Relaxed crystal structures

LaLuSe3 (Pnma), no spin, relaxed in r2SCAN+rVV10:
{"group": "Pnma", "cell": {"a": 7.668, "b": 10.229, "c": 6.899}, "sites": [["La", "4c", 0.102, 0.25, 0.9599], ["Lu", "4b", 0, 0, 0.5], ["Se", "4c", 0.4568, 0.25, 0.1383], ["Se", "8d", 0.3155, 0.0658, 0.6719]]}

Zn2P2Se6 (R-3), relaxed in vdW-DF-cx:
{"group": "R-3", "cell": {"a": 6.268, "c": 19.702}, "sites": [["Zn", "6c", 0, 0, 0.1684], ["P", "6c", 0, 0, 0.4433], ["Se", "18f", 0.3292, 0.0062, 0.081]]}
